Relaxed surfaces of Ca3Rb2Si4Te4O24 (R-3)

Miller indices refer to the conventional cell with roughly a = 5.0 Å, c = 64.8 Å. A slab's termination, or an adsorbate's site, needn't be the most stable one. Unless it was free, the lattice is the bulk crystal's, which may come from another functional.

A (2-1-16) slab (15 Ca, 120 O, 10 Rb, 20 Si and 20 Te atoms), relaxed in r2SCAN+rVV10 with the first 77 atoms held:
185
Lattice="8.584 0 0 2.8613 22.1788 0 0 0 29.4404" pbc="T T F"
O 4.213 7.125 12.301
O 7.232 11.731 12.309
Ca 7.153 20.518 12.305
Rb 8.584 8.884 12.43
O 11.362 22.086 12.574
O 9.709 11.819 12.692
O 4.519 11.85 12.825
O 8.714 13.982 12.781
O 8.81 22.141 12.815
O 5.51 14.014 12.921
Si 4.292 18.079 12.864
Te 10.015 18.087 12.862
O 7.006 2.106 12.955
Si 2.861 6.213 13.042
Te 5.723 6.206 13.044
O 5.58 22.174 12.956
O 1.657 2.137 13.089
O 2.944 14.064 13.14
O 4.213 2.194 13.337
Ca 7.153 15.649 13.421
Ca 8.584 3.761 13.604
O 2.941 17.217 13.688
O 4.209 5.346 13.885
O 5.497 17.274 13.936
Si 4.292 13.197 13.983
Te 10.015 13.204 13.981
O 1.643 5.396 14.104
O 8.731 17.304 14.07
O 4.435 19.415 14.069
Si 2.861 1.331 14.161
Te 5.723 1.323 14.163
O 7.024 5.428 14.244
O 2.635 7.561 14.2
O 9.789 19.448 14.21
O 6.028 7.591 14.333
O 7.237 19.503 14.451
Rb 7.153 10.526 14.595
O 8.505 7.679 14.716
O 2.94 12.285 14.724
Ca 2.861 21.071 14.72
Rb 4.292 9.438 14.845
O 4.209 0.461 14.99
O 5.417 12.373 15.107
O 1.657 0.516 15.23
O 8.811 12.403 15.24
O 4.422 14.536 15.196
O 9.802 14.568 15.336
Te 5.723 18.641 15.277
Si 8.584 18.633 15.279
O 7.011 0.548 15.371
O 2.714 2.66 15.371
O 5.949 2.69 15.504
Te 1.431 6.76 15.459
Si 7.153 6.767 15.457
O 7.236 14.618 15.555
O 8.505 2.747 15.752
Ca 2.861 16.203 15.836
Ca 4.292 4.315 16.019
O 7.233 17.77 16.103
O 8.501 5.9 16.301
Te 5.723 13.758 16.397
Si 8.584 13.75 16.399
O 9.788 17.827 16.351
O 5.935 5.95 16.519
O 4.439 17.858 16.485
O 8.727 19.969 16.484
Te 1.431 1.877 16.578
Si 7.153 1.884 16.577
O 6.927 8.114 16.615
O 5.497 20.001 16.625
O 2.732 5.982 16.66
O 1.736 8.145 16.749
O 2.945 20.057 16.866
Rb 2.861 11.08 17.011
O 4.213 8.233 17.131
O 7.232 12.839 17.14
Ca 7.153 21.625 17.135
Rb 4.486 4.389 7.702
O 8.785 12.971 7.868
O 5.399 12.957 8.045
Rb 7.011 10.733 8.198
O 3.848 1.029 8.425
O 2.911 13.799 8.645
Ca 6.879 14.586 8.693
O 2.983 11.463 9.118
Si 4.267 12.7 9.126
Te 10.049 12.664 9.136
O 2.377 5.07 9.21
O 5.528 16.173 9.229
O 9.079 16.635 9.189
Te 5.811 0.277 9.284
O 9.716 18.014 9.322
O 6.26 5.004 9.445
O 4.463 18.691 9.372
Si 3.093 0.429 9.706
O 7.247 18.532 9.697
O 8.489 6.413 9.8
Ca 2.665 19.613 9.966
O 5.257 11.432 10.176
O 8.98 11.468 10.242
O 7.199 21.603 10.209
O 4.589 21.796 10.186
Te 5.659 17.659 10.328
O 4.441 13.646 10.527
Si 8.473 17.603 10.5
O 9.929 21.65 10.502
O 5.943 1.632 10.596
Te 1.39 5.587 10.633
O 2.798 1.714 10.711
Si 7.141 5.512 10.654
O 7.236 13.489 10.71
O 9.766 13.698 10.665
O 8.5 1.646 10.933
Ca 2.888 15.297 10.976
O 7.218 16.735 11.29
Ca 4.382 3.373 11.371
O 8.51 4.592 11.368
Rb 3.23 9.752 11.353
Te 5.718 12.648 11.585
Si 8.589 12.658 11.597
O 9.749 16.737 11.583
O 4.387 16.849 11.631
O 8.805 18.962 11.648
O 6.881 6.905 11.652
Te 1.387 0.821 11.781
Si 7.173 0.789 11.764
O 1.757 7.023 11.817
O 6.051 4.697 11.924
O 2.681 4.835 11.892
O 5.522 18.916 11.879
O 2.933 19.006 12.095
O 8.513 0.958 17.345
O 8.765 15.129 17.549
O 5.394 15.267 17.517
O 5.923 1.048 17.561
O 9.689 12.941 17.623
Te 10.058 19.143 17.659
Si 4.273 19.175 17.676
O 2.64 1.002 17.792
O 7.059 3.115 17.809
Si 2.857 7.305 17.844
O 4.564 13.059 17.788
O 1.696 3.227 17.857
Te 5.727 7.316 17.855
O 4.228 3.229 18.15
Rb 8.215 10.212 18.087
O 2.935 15.372 18.072
Ca 7.063 16.591 18.07
Ca 8.557 4.667 18.465
O 2.945 18.317 18.507
O 4.209 6.475 18.73
O 8.647 18.25 18.729
O 1.679 6.266 18.776
Te 10.055 14.377 18.808
Si 4.304 14.452 18.786
O 5.502 18.331 18.844
Si 2.972 2.361 18.941
O 7.005 6.317 18.913
O 4.378 20.492 18.938
Te 5.786 2.305 19.113
O 2.465 8.496 19.199
O 7.108 20.54 19.231
O 6.188 8.532 19.264
O 9.718 20.346 19.254
Ca 0.196 0.351 19.474
O 2.956 13.551 19.641
O 4.198 1.432 19.744
Si 8.352 19.534 19.734
O 5.185 14.96 19.995
O 6.982 1.273 20.068
O 1.729 1.95 20.118
O 5.917 3.791 20.211
O 9.068 14.894 20.23
Te 5.634 19.687 20.156
O 2.367 3.329 20.251
Te 1.396 7.3 20.305
Si 7.178 7.264 20.314
O 8.463 8.501 20.323
Ca 4.567 5.378 20.747
O 8.534 6.165 20.795
O 7.598 18.934 21.015
Rb 4.434 9.231 21.243
O 6.046 7.007 21.395
O 2.66 6.993 21.573
Rb 6.96 15.575 21.739

A (10-17) slab (9 Ca, 72 O, 6 Rb, 12 Si and 12 Te atoms), relaxed in r2SCAN+rVV10 with the first 47 atoms held:
111
Lattice="4.956 0 0 -2.478 23.825 0 0 0 28.864" pbc="T T F"
Te 2.478 16.465 12.086
O 0.86 15.441 12.311
Ca 0 19.337 12.332
O -1.048 23.273 12.336
Si 0 5.584 12.397
O 3.526 4.532 12.634
Ca 2.478 8.468 12.637
Si 2.478 22.221 12.573
O 1.618 12.364 12.658
Te 0 11.339 12.884
O 1.867 18.038 13.022
O 0.997 21.337 13.125
O -0.628 7.089 13.185
O 1.567 23.65 13.151
O 3.343 10.497 13.523
O -1.005 12.811 13.622
O 3.091 16.172 13.89
Te 0 22.815 13.874
Rb 0 2.085 14.018
O 0.519 5.196 14.066
O -1.625 21.795 14.113
Si 2.478 11.933 14.185
Ca 0 14.804 14.432
O -1.002 18.667 14.381
O 1.002 10.941 14.483
Si 2.478 17.676 14.679
O 1.959 0.588 14.798
Rb 2.478 3.699 14.846
O 1.625 7.814 14.751
Te 0 6.794 14.99
O 1.865 13.437 14.974
O 1.005 16.798 15.242
O 1.613 19.112 15.341
O 3.389 5.959 15.713
O 3.959 8.272 15.739
O 0.628 22.52 15.679
O 3.089 11.571 15.842
Te 0 18.27 15.98
O 3.908 1.252 16.23
O -1.618 17.245 16.206
Ca 2.478 21.141 16.227
Si 2.478 7.388 16.291
Si 2.478 0.2 16.467
O 1.048 6.336 16.528
Ca 0 10.272 16.532
O -0.86 14.168 16.553
Te 2.478 13.144 16.778
Rb -0.248 2.913 6.263
O 2.001 3.048 7.638
O 3.97 4.895 7.874
O 2.903 8.144 7.979
Si 2.716 4.147 8.513
O -1.824 21.189 8.563
Ca -0.144 6.73 8.808
O -0.898 10.589 8.796
Te 2.527 9.518 9.119
O 1.795 5.381 9.309
O 0.831 8.752 9.625
O 1.476 11.05 9.628
O 0.415 14.682 9.8
O 3.083 3.468 10.063
Te 2.208 20.999 10.072
O 0.74 19.969 10.168
Rb 0.712 1.533 10.287
Si 0.003 10.22 10.282
Ca 2.038 13.317 10.498
O 1.445 16.941 10.566
O 3.501 9.141 10.679
O 4.072 6.039 10.871
Si 0.067 15.83 10.854
O 1.857 22.643 10.883
Te 2.47 4.977 11.121
O -0.58 11.681 11.071
O -0.869 17.277 11.346
O -1.516 14.978 11.384
O -1.845 20.719 11.733
O 0.892 4.118 11.753
O 1.471 6.454 11.858
O 0.655 9.802 11.912
O -0.655 19.807 16.952
O -1.471 23.155 17.006
O 1.586 1.666 17.111
O 1.845 8.89 17.131
O 0.869 12.332 17.518
O 1.516 14.631 17.48
Te 0.008 0.807 17.743
O 0.58 17.928 17.793
O 3.099 6.966 17.981
Si -0.067 13.779 18.01
O 0.884 23.57 17.993
O 1.455 20.468 18.185
O 3.511 12.667 18.298
Ca 2.918 16.292 18.366
Rb 1.766 4.251 18.577
Si -0.003 19.389 18.582
O -0.74 9.64 18.696
O 4.351 2.316 18.801
Te 2.748 8.61 18.792
O -0.415 14.927 19.064
O -1.476 18.559 19.236
O -0.831 20.857 19.239
O 0.683 0.403 19.555
Te 2.429 20.091 19.745
O 0.898 19.02 20.068
Ca 0.144 22.879 20.056
O 1.824 8.42 20.301
Si 4.718 1.637 20.351
O 2.053 21.465 20.885
O 3.463 0.889 20.99
O 0.477 2.736 21.226
Rb 2.726 2.871 22.601

A (2-1-13) slab (15 Ca, 120 O, 10 Rb, 20 Si and 20 Te atoms), relaxed in r2SCAN+rVV10 with the first 75 atoms held:
185
Lattice="8.584 0 0 -1.4307 21.7595 0 0 0 29.509" pbc="T T F"
Ca 0 0 12.293
O 1.643 6.532 12.402
O 2.944 15.253 12.406
O 7.024 6.548 12.545
Te 1.431 19.282 12.577
Si 4.292 19.274 12.577
O 4.209 1.529 12.735
O 2.635 8.672 12.738
O 6.028 8.688 12.874
Ca 7.153 16.797 12.861
O 1.657 1.557 12.98
O 7.011 1.573 13.124
Te 1.431 14.305 13.147
Si 4.292 14.298 13.148
O -0.079 8.732 13.264
O 2.941 18.325 13.301
O 2.714 3.672 13.357
O 5.949 3.687 13.493
Rb 7.153 11.575 13.46
Rb 4.292 10.466 13.587
O 5.497 18.354 13.554
O -0.079 3.716 13.746
O 0.147 18.37 13.69
O 2.94 13.309 13.783
Te 1.431 7.737 13.9
Si 7.153 7.744 13.899
O 4.435 20.468 13.924
O 1.205 20.485 14.067
Ca 4.292 5.245 14.186
O 5.417 13.354 14.173
O 0.227 13.37 14.309
O -1.347 20.513 14.313
Te 1.431 2.759 14.471
Si 7.153 2.767 14.47
O 4.422 15.493 14.502
O -0.083 6.788 14.641
O 1.218 15.51 14.645
Ca 4.292 0.282 14.754
O 5.935 6.814 14.864
O 7.236 15.535 14.868
O 2.732 6.83 15.007
Si 0 19.557 15.039
Te 5.723 19.565 15.038
O -0.083 1.811 15.196
O 6.927 8.954 15.2
O 1.736 8.97 15.336
Ca 2.861 17.079 15.323
O 5.949 1.839 15.442
O 2.719 1.856 15.585
Si 0 14.58 15.61
Te 5.723 14.587 15.609
O 4.213 9.015 15.726
O 7.006 3.954 15.819
O 7.233 18.608 15.763
Rb 2.861 11.858 15.922
O 1.657 3.969 15.955
Rb 0 10.749 16.049
O 1.205 18.637 16.016
O 4.213 3.998 16.208
O 7.232 13.591 16.245
O 4.439 18.652 16.152
Si 2.861 8.026 16.361
Te 5.723 8.019 16.362
O 0.143 20.75 16.385
O 5.497 20.767 16.529
Ca 0 5.527 16.647
O 1.125 13.636 16.635
O 4.519 13.652 16.771
O 2.945 20.795 16.774
Si 2.861 3.05 16.931
Te 5.723 3.041 16.932
O 0.13 15.776 16.964
O 4.209 7.071 17.103
O 5.51 15.792 17.107
Ca 0 0.564 17.216
O 6.116 6.442 7.9
Rb 4.685 8.586 7.9
O -0.252 7.891 8.274
O 2.721 2.943 8.378
O 6.063 2.726 8.541
O -0.054 3.312 8.846
Te 1.393 6.968 8.901
O 4.486 19.728 8.931
Ca 4.752 4.464 9.036
Si 7.131 6.871 9.055
O 1.185 19.835 9.151
Rb 2.686 12.69 9.399
O 4.465 14.942 9.483
O 7.231 20.272 9.481
Te 1.45 2.433 9.565
Si 7.201 2.392 9.584
O -0.076 5.978 9.685
O -0.54 13.033 9.708
O 1.321 14.995 9.659
Ca 2.78 21.353 9.767
O -0.067 1.263 10.036
O 2.76 6.128 10.132
O 6.764 8.218 10.12
Te 5.762 19.257 10.123
Si 0.019 19.387 10.119
O 6.035 5.938 10.291
O 1.696 8.271 10.282
O 7.25 15.249 10.288
O 6.813 12.659 10.377
Ca 2.738 16.571 10.47
O 7.301 18.127 10.495
O 6.044 1.19 10.6
O 2.665 1.306 10.628
Si 0.18 14.434 10.6
O 4.183 8.324 10.695
Rb -0.078 10.136 10.69
Te 5.675 14.303 10.669
O 7.064 3.389 10.981
O 1.647 3.451 11.134
O 1.127 18.119 11.099
O 4.235 3.4 11.247
O 4.545 18.108 11.182
Si 2.842 7.387 11.389
Te 5.67 7.379 11.467
O 0.966 13.178 11.639
O 0.128 20.283 11.575
O 4.551 13.146 11.72
O 5.507 20.257 11.695
Ca -0.035 5.002 11.795
O 2.953 20.208 11.82
Te 5.728 2.445 12.002
Si 2.879 2.484 12.01
O 0.22 15.373 12.096
O 4.169 6.533 12.292
O 5.505 15.28 12.27
O 1.649 7.044 17.239
O 2.984 15.791 17.217
O 6.933 6.951 17.413
Si 4.274 19.84 17.499
Te 1.426 19.879 17.507
O 4.201 2.116 17.689
Ca 7.188 17.322 17.714
O 1.646 2.067 17.814
O 2.602 9.178 17.789
O 7.026 2.041 17.933
O 6.187 9.146 17.87
Te 1.483 14.945 18.041
Si 4.311 14.937 18.12
O 2.608 4.216 18.327
O 2.919 18.924 18.262
O 6.027 4.205 18.41
O 5.506 18.873 18.375
O 0.09 18.934 18.528
Te 1.479 8.021 18.84
Rb 7.231 12.188 18.819
O 2.971 14 18.814
Si 6.974 7.89 18.909
O 4.489 21.018 18.881
O 1.11 21.134 18.909
O -0.148 4.196 19.014
Ca 4.415 5.753 19.039
O 0.341 9.665 19.132
O -0.096 7.075 19.221
O 5.457 14.053 19.227
O 1.118 16.386 19.218
Si 7.135 2.937 19.389
Te 1.391 3.066 19.386
O 0.389 14.106 19.389
O 4.393 16.196 19.377
O -1.364 21.061 19.473
Ca 4.373 0.97 19.742
O 5.832 7.329 19.85
O 7.693 9.29 19.801
O 7.229 16.346 19.824
Si -0.047 19.932 19.925
Te 5.703 19.891 19.944
O -0.078 2.052 20.028
O 2.688 7.382 20.026
Rb 4.468 9.634 20.11
O 5.969 2.489 20.358
Si 0.022 15.453 20.454
Ca 2.402 17.86 20.473
O 2.668 2.596 20.578
Te 5.76 15.356 20.608
O 7.207 19.012 20.663
O 1.09 19.598 20.968
O 4.432 19.381 21.131
O 7.406 14.433 21.235
Rb 2.468 13.738 21.609
O 1.037 15.882 21.609

A (11-23) slab (15 Ca, 120 O, 10 Rb, 20 Si and 20 Te atoms), relaxed in r2SCAN+rVV10 with the first 91 atoms held:
185
Lattice="8.584 0 0 -1.4307 21.7595 0 0 0 30.5394" pbc="T T F"
Ca 7.153 15.668 12.239
O 1.657 2.473 12.35
O 2.94 12.062 12.348
Si 4.292 18.146 12.523
Te 1.431 18.154 12.524
O 4.213 2.444 12.603
O 6.927 7.5 12.742
O 5.417 12.018 12.738
Ca 7.153 20.631 12.808
O 1.736 7.484 12.878
O 0.227 12.002 12.874
O 2.941 17.058 13.013
Te 5.723 1.348 13.092
Si 2.861 1.356 13.093
O 4.213 7.44 13.268
O 5.497 17.029 13.266
Ca 0 3.834 13.377
O 0.147 17.013 13.402
O 4.422 14.027 13.542
O 4.209 0.26 13.584
Si 2.861 6.333 13.663
Te 5.723 6.326 13.662
O 1.218 14.011 13.685
O 1.657 0.232 13.83
O 7.236 13.985 13.908
O 7.011 0.216 13.973
Rb 0 9.055 13.975
Rb 2.861 10.164 14.102
O 4.435 19.004 14.104
O 4.209 5.234 14.17
O 1.205 18.988 14.248
O 1.643 5.209 14.393
Si 0 12.887 14.414
Te 5.723 12.894 14.415
O 7.024 5.192 14.536
O 7.237 18.959 14.493
O 2.714 2.207 14.676
Ca 2.861 15.386 14.701
O 5.949 2.191 14.812
O 7.232 11.78 14.81
Si 0 17.863 14.985
Te 5.723 17.871 14.986
O -0.079 2.162 15.065
O 2.635 7.218 15.204
O 1.125 11.735 15.2
O 6.028 7.202 15.34
O 4.519 11.72 15.336
Ca 2.861 20.349 15.27
O 7.233 16.775 15.475
Te 1.431 1.066 15.554
Si 7.153 1.074 15.555
O -0.079 7.157 15.73
O 1.205 16.746 15.728
Ca 4.292 3.552 15.839
O 4.439 16.731 15.864
O 0.13 13.745 16.004
O 7.07 21.738 16.046
Te 1.431 6.043 16.124
Si 7.153 6.051 16.125
O 5.51 13.729 16.147
O 4.518 21.71 16.292
Rb 4.292 8.773 16.437
O 2.944 13.703 16.37
O 1.288 21.693 16.435
O -0.083 4.952 16.632
Rb 7.153 9.882 16.564
O 0.143 18.722 16.566
O 5.497 18.705 16.71
O 5.935 4.927 16.855
Te 1.431 12.612 16.877
Si 4.292 12.604 16.876
O 2.732 4.91 16.997
O 2.945 18.677 16.955
O 7.006 1.925 17.137
Ca 7.153 15.104 17.163
O 1.657 1.909 17.274
O 2.94 11.498 17.271
Te 1.431 17.589 17.448
Si 4.292 17.581 17.447
O 4.213 1.88 17.527
O 6.927 6.936 17.666
O 5.417 11.453 17.662
Ca 7.153 20.066 17.732
O 1.736 6.92 17.802
O 0.227 11.438 17.797
O 2.941 16.493 17.937
Si 2.861 0.792 18.016
Te 5.723 0.784 18.015
O 4.213 6.875 18.192
O 5.497 16.464 18.189
Ca 0 3.269 18.3
O 0.52 13.766 7.939
Rb 2.799 12.409 8.009
O 4.476 14.622 8.594
O 1.222 14.771 8.842
O 4.495 19.451 9.087
O 1.183 19.493 9.314
O 7.194 12.585 9.443
O 7.209 14.97 9.374
O 2.693 2.52 9.58
Si -0.036 13.791 9.558
Te 5.741 13.811 9.633
O 7.241 19.865 9.746
O 6.004 2.554 9.842
Ca 2.858 15.985 9.933
O 6.173 7.071 10.057
Te 5.776 18.724 10.136
O -0.058 2.902 10.219
O 1.039 12.458 10.184
Si 0.022 18.834 10.158
O 4.58 12.418 10.32
O 7.316 17.555 10.261
Ca 2.774 20.793 10.257
Te 1.417 1.783 10.635
Si 7.154 1.912 10.717
Ca 4.559 3.943 10.837
Rb 4.325 8.729 10.794
O 1.15 17.363 10.818
O 8.442 0.628 10.878
O -0.085 7.883 10.888
O 4.56 17.355 10.902
Rb 7.386 10.429 11.032
Te 1.438 6.661 11.153
Si 7.176 6.735 11.228
O 0.114 14.374 11.21
O 6.013 0.504 11.408
O 2.933 14.269 11.445
O 5.47 14.384 11.392
O 2.652 0.485 11.474
O -0.106 5.551 11.502
O 0.14 19.369 11.781
O 5.501 19.329 11.895
O 6.003 5.399 12.014
Si 4.281 13.139 11.99
Te 1.421 13.159 11.955
O 2.954 19.231 12.007
O 2.74 5.448 12.096
O 7.032 2.535 12.321
O 0.121 16.402 18.219
O 4.413 13.49 18.444
Si 2.872 5.799 18.549
O 1.15 13.539 18.525
O 2.768 21.466 18.532
Te 5.733 5.778 18.584
O 0.222 21.368 18.644
O 5.583 21.328 18.758
O 7.259 13.387 19.038
O 1.683 4.554 19.147
O 4.22 4.668 19.094
O 1.141 18.434 19.132
O 4.501 18.452 19.065
O 7.04 4.564 19.329
Si -0.023 12.202 19.312
Te 5.715 12.277 19.386
Rb -0.233 8.508 19.507
O 2.593 1.583 19.637
O 6.003 1.574 19.721
Rb 2.828 10.209 19.746
O 7.239 11.055 19.651
Ca 2.595 14.994 19.703
O 7.295 18.31 19.661
Si -0.001 17.026 19.823
Te 5.736 17.155 19.905
O 2.573 6.519 20.219
O 8.422 1.383 20.279
O 7.212 16.035 20.32
Ca 2.949 19.904 20.282
Si 7.131 0.103 20.381
Te 1.377 0.214 20.403
O 6.114 6.48 20.355
O 0.98 11.866 20.482
Ca 4.296 2.953 20.606
O 1.15 16.384 20.697
O 7.066 20.832 20.794
Te 1.413 5.127 20.906
Si 7.19 5.147 20.982
O 4.461 16.418 20.96
O -0.04 6.353 21.096
O -0.055 3.968 21.165
O 4.539 21.204 21.226
O 1.228 21.247 21.452
O 5.931 4.167 21.697
O 2.677 4.316 21.946
Rb 4.354 6.528 22.53
O 6.633 5.172 22.601

A (10-11) slab (9 Ca, 72 O, 6 Rb, 12 Si and 12 Te atoms), relaxed in r2SCAN+rVV10 with the first 41 atoms held:
111
Lattice="4.956 0 0 -2.478 21.6653 0 0 0 28.6077" pbc="T T F"
O 1.867 3.524 12.093
Ca 0 0 12.246
O 3.091 1.471 12.233
O -0.613 20.194 12.26
O 0.611 18.141 12.4
O -0.628 15.197 12.591
Ca 2.478 16.681 12.576
O 0.519 13.114 12.733
Rb 2.478 11.437 12.923
Si 2.478 7.589 13.178
O 3.908 8.656 13.335
O 0.997 6.566 13.375
Si 2.478 2.59 13.509
O 3.954 3.623 13.588
O 1.005 1.569 13.719
Te 0 19.272 13.839
O 1.618 20.309 13.996
O -1.613 18.256 14.132
O 1.567 8.715 14.231
Te 0 14.273 14.169
O 1.625 15.311 14.314
O 3.331 6.638 14.462
O 3.389 13.234 14.545
O 1.613 3.693 14.643
Te 0 7.676 14.606
O 3.338 1.639 14.779
Te 0 2.677 14.937
O -1.005 20.379 15.056
O 1.002 18.326 15.188
Si 2.478 19.358 15.267
O 1.048 13.293 15.441
O -0.997 15.383 15.4
Si 2.478 14.36 15.597
Rb 2.478 10.512 15.852
O -0.519 8.835 16.042
Ca 2.478 5.268 16.199
O 0.628 6.752 16.184
O 4.345 3.808 16.375
Ca 2.478 0.283 16.529
O 0.613 1.754 16.515
O 1.865 20.478 16.543
Rb 0.465 13.048 7.229
O 0.536 1.491 7.936
Ca -0.196 21.543 8.15
O -1.803 17.971 8.169
O 1.843 20.338 8.176
O 1.722 15.157 8.428
O 3.006 12.801 8.489
Ca -0.081 16.589 8.666
O 1.366 7.953 8.822
O 3.635 6.266 9.025
Si 0.119 2.141 9.339
O 1.465 3.342 9.391
Si 0.03 7.148 9.38
O 3.511 1.275 9.484
Te 2.498 19.139 9.456
Te 2.438 14.053 9.777
O -0.817 20.159 9.765
Rb -0.595 10.924 9.945
O 0.897 18.104 9.85
O -0.882 15.085 10.042
O -0.858 8.356 10.071
O 0.838 13.023 10.16
O 4.157 3.396 10.308
O 0.936 6.142 10.324
Te 2.516 7.283 10.347
O 0.938 1.295 10.594
Te 2.523 2.425 10.644
O -1.453 18.138 10.872
O 1.516 20.119 10.883
Si 0.022 19.14 10.96
O -1.501 13.127 11.188
O 1.46 15.095 11.162
Si -0.021 14.095 11.283
O 1.874 8.465 11.652
O 3.171 6.411 11.889
Ca 0.026 4.873 12.028
Ca -0.008 16.963 16.57
O -1.847 18.411 16.707
O 1.812 15.497 16.913
O 3.11 13.451 17.148
Si 0.021 7.852 17.48
O 1.493 8.834 17.576
O 3.494 6.852 17.656
Si -0.016 2.827 17.767
O 1.434 3.947 17.843
Rb 0.063 11.274 17.852
O 3.46 1.794 18.042
Te 2.459 19.519 18.135
O -0.844 20.612 18.214
O 0.834 18.379 18.272
O -0.863 15.793 18.433
Te 2.5 14.648 18.459
O -0.817 8.938 18.62
O 0.89 6.871 18.749
O 0.941 13.559 18.844
O 4.087 3.897 18.895
O 0.867 1.88 18.997
Te 2.506 7.964 19.003
Te 2.403 2.989 19.136
Si -0.017 19.508 19.149
Si 0.037 14.816 19.43
O -1.351 18.714 19.645
O 1.292 20.353 19.628
O 1.376 15.727 19.747
O -1.305 14.04 20.005
Ca -0.018 5.529 20.165
O 1.945 9.229 20.249
O 3.186 6.825 20.376
O 2.067 3.766 20.738
Rb -0.465 9.345 21.369

A (10-14) slab (9 Ca, 72 O, 6 Rb, 12 Si and 12 Te atoms), relaxed in r2SCAN+rVV10 with the first 43 atoms held:
111
Lattice="4.956 0 0 0 22.3626 0 0 0 28.5416" pbc="T T F"
Te 2.478 15.925 12.143
O 4.096 16.974 12.099
O 4.437 5.005 12.155
O 2.997 9.669 12.237
Te 0 21.112 12.25
O 3.338 20.063 12.293
O 0.865 14.984 12.626
O 0.628 2.987 12.694
Rb 0 8.06 12.745
Ca 2.478 1.534 12.993
O 1.473 17.245 13.126
O 4.345 0.134 13.445
Te 2.478 11.082 13.425
O 4.103 12.129 13.368
Si 0 16.283 13.528
O 3.48 15.255 13.648
Si 0 4.332 13.732
O 1.43 5.409 13.681
O 0.911 10.134 13.992
O 0.613 20.509 13.976
O 3.475 3.365 14.122
Ca 2.478 19.068 14.271
O 1.481 12.407 14.42
O 4.045 5.639 14.549
O 4.343 17.627 14.566
Si 0 11.441 14.81
O 1.476 0.518 14.893
O 3.526 10.364 14.86
Si 0 21.852 15.014
Te 2.478 4.691 15.117
O 0.611 15.638 15.097
O 0.853 3.644 15.174
O 3.483 20.89 15.416
Ca 2.478 14.239 15.549
Rb 0 7.713 15.797
O 4.328 12.785 15.848
O 4.091 0.788 15.916
O 1.618 18.072 16.248
O 1.959 6.103 16.304
Te 0 17.023 16.292
O 0.519 10.768 16.386
O 0.86 21.162 16.442
Te 2.478 22.21 16.399
Rb 2.456 11.867 6.927
O 4.782 10.326 7.52
Te 4.868 15.069 7.944
O 1.485 16.242 8.102
O 3.16 14.129 8.387
O 2.744 2.017 8.466
Ca 4.385 0.728 9.003
O 3.868 16.351 8.967
O 2.247 20.939 9.206
Te 0.014 10.197 9.32
O 1.648 11.179 9.341
Si 2.369 15.362 9.314
O 0.857 14.309 9.436
O 3.824 4.138 9.524
Si 2.437 2.979 9.712
O 3.415 9.164 9.722
O 2.953 19.639 9.664
O 0.873 2.088 10.14
Ca 0.01 17.988 10.144
O 1.506 4.354 10.178
O 3.962 11.422 10.342
O 1.835 16.64 10.496
Rb 2.658 6.639 10.637
O 1.069 9.215 10.567
Si 2.49 10.382 10.68
O 3.954 21.796 10.785
O 3.028 14.597 10.891
Si 2.479 20.735 10.909
Te 4.902 3.566 10.974
O 3.308 2.401 11.093
O 0.986 19.781 11.277
Ca 0.006 13.23 11.403
O 1.815 11.678 11.723
O 1.615 22.036 11.722
O 3.141 4.095 16.818
O 3.341 16.099 16.82
Ca 4.95 2.543 17.138
O 3.97 18.354 17.265
O 1.648 13.372 17.449
Te 0.054 12.207 17.568
Si 2.477 17.4 17.633
O 1.928 1.175 17.651
O 1.002 16.339 17.756
Si 2.466 5.39 17.862
Rb 2.298 9.134 17.904
O 3.887 6.558 17.975
O 3.121 21.496 18.045
O 0.994 4.35 18.199
O 3.45 11.419 18.364
O 4.083 13.685 18.402
Ca 4.946 20.147 18.397
O 1.541 6.608 18.82
Si 2.519 12.794 18.83
O 2.003 18.496 18.877
O 1.132 11.635 19.017
O 4.099 1.463 19.105
Si 2.587 0.41 19.228
O 3.308 4.594 19.201
Te 4.942 5.575 19.222
O 2.709 17.196 19.335
Ca 0.571 15.044 19.538
O 1.088 21.784 19.574
O 2.212 13.756 20.076
O 1.796 1.643 20.155
O 3.471 21.893 20.44
Te 0.088 0.703 20.597
O 0.174 5.447 21.021
Rb 2.5 3.906 21.615
